Relaxed structures from a DFT study of gaseous Mo(Me-amd); name: (N,N'-dimethylacetamidinato)molybdenum

They can include metastable forms and fragments. An ion may have rearranged or come apart. Learned potentials proposed many of the starting structures.

The neutral form of Mo(Me-amd) (4 C, 9 H, 1 Mo and 2 N atoms, sextet), relaxed in ωB97X-D3(BJ):
16
pbc="F F F"
Mo -2.807 -0.07 -0.203
C 0.085 1.203 -2.131
N -0.722 0.57 -1.111
C -0.166 0.017 -0.059
C 1.321 -0.009 0.182
N -1.062 -0.523 0.787
C -0.722 -1.19 2.023
H 0.788 0.5 -2.616
H 0.68 2.05 -1.74
H -0.572 1.602 -2.918
H 1.585 -0.525 1.112
H 1.709 1.021 0.226
H 1.827 -0.51 -0.658
H -0.084 -2.079 1.863
H -0.21 -0.522 2.739
H -1.649 -1.535 2.501

The cation of Mo(Me-amd) (4 C, 9 H, 1 Mo and 2 N atoms, charge +1, quintet), relaxed in ωB97X-D3(BJ):
16
pbc="F F F"
Mo -2.555 0.052 -0.406
C 0.006 1.213 -2.154
N -0.694 0.55 -1.067
C -0.099 -0.005 -0.009
C 1.379 -0.022 0.205
N -1.019 -0.526 0.803
C -0.753 -1.21 2.058
H 0.682 0.519 -2.678
H 0.59 2.073 -1.789
H -0.725 1.586 -2.883
H 1.654 -0.556 1.122
H 1.754 1.012 0.265
H 1.873 -0.503 -0.653
H -0.143 -2.114 1.903
H -0.244 -0.548 2.778
H -1.706 -1.521 2.505

The anion of Mo(Me-amd) (4 C, 9 H, 1 Mo and 2 N atoms, charge -1, septet), relaxed in ωB97X-D3(BJ):
16
pbc="F F F"
Mo -2.95 0.054 -0.494
C 0.096 1.189 -2.095
N -0.741 0.568 -1.103
C -0.214 0 -0.026
C 1.289 -0.012 0.197
N -1.085 -0.538 0.813
C -0.673 -1.195 2.027
H 0.811 0.486 -2.577
H 0.699 2.037 -1.703
H -0.541 1.594 -2.896
H 1.573 -0.519 1.128
H 1.675 1.019 0.229
H 1.792 -0.518 -0.644
H -0.022 -2.08 1.857
H -0.138 -0.527 2.736
H -1.57 -1.559 2.552
